Relaxed crystal structures

Li2Ag4Te3 (P-3m1), relaxed in r2SCAN+D4:
{"group": "P-3m1", "cell": {"a": 4.617, "c": 11.573}, "sites": [["Te", "1a", 0, 0, 0], ["Ag", "2c", 0, 0, 0.2468], ["Ag", "2d", "1/3", "2/3", 0.0991], ["Te", "2d", "1/3", "2/3", 0.3465], ["Li", "2d", "1/3", "2/3", 0.5915]]}

Li6BiTe2 (P-3m1), relaxed in r2SCAN+D4:
{"group": "P-3m1", "cell": {"a": 4.524, "c": 11.773}, "sites": [["Bi", "1a", 0, 0, 0], ["Li", "2c", 0, 0, 0.2541], ["Li", "2d", "1/3", "2/3", 0.107], ["Te", "2d", "1/3", "2/3", 0.3403], ["Li", "2d", "1/3", "2/3", 0.5795]]}

Li2Ag4Te3 (P2/c), relaxed in r2SCAN+D4:
{"group": "P2/c", "cell": {"a": 11.447, "b": 4.663, "c": 7.964, "beta": 91.73}, "sites": [["Li", "4g", 0.4086, 0.2357, 0.0745], ["Ag", "4g", 0.0981, 0.1407, 0.4342], ["Ag", "4g", 0.2485, 0.2304, 0.7368], ["Te", "2e", 0, 0.6634, 0.25], ["Te", "4g", 0.3444, 0.2645, 0.4066]]}

Li2Ag4Te3 (P21/c), relaxed in r2SCAN+D4:
{"group": "P2_1/c", "cell": {"a": 21.134, "b": 4.433, "c": 8.736, "beta": 102.96}, "sites": [["Ag", "4e", 0.0076, 0.1217, 0.3579], ["Li", "4e", 0.3368, 0.1856, 0.0343], ["Li", "4e", 0.6675, 0.1845, 0.7068], ["Ag", "4e", 0.1146, 0.8196, 0.8801], ["Ag", "4e", 0.4498, 0.8433, 0.5613], ["Ag", "4e", 0.7816, 0.8625, 0.2265], ["Te", "4e", 0.0918, 0.1472, 0.1424], ["Te", "4e", 0.4176, 0.1627, 0.8263], ["Te", "4e", 0.7487, 0.1606, 0.499]]}
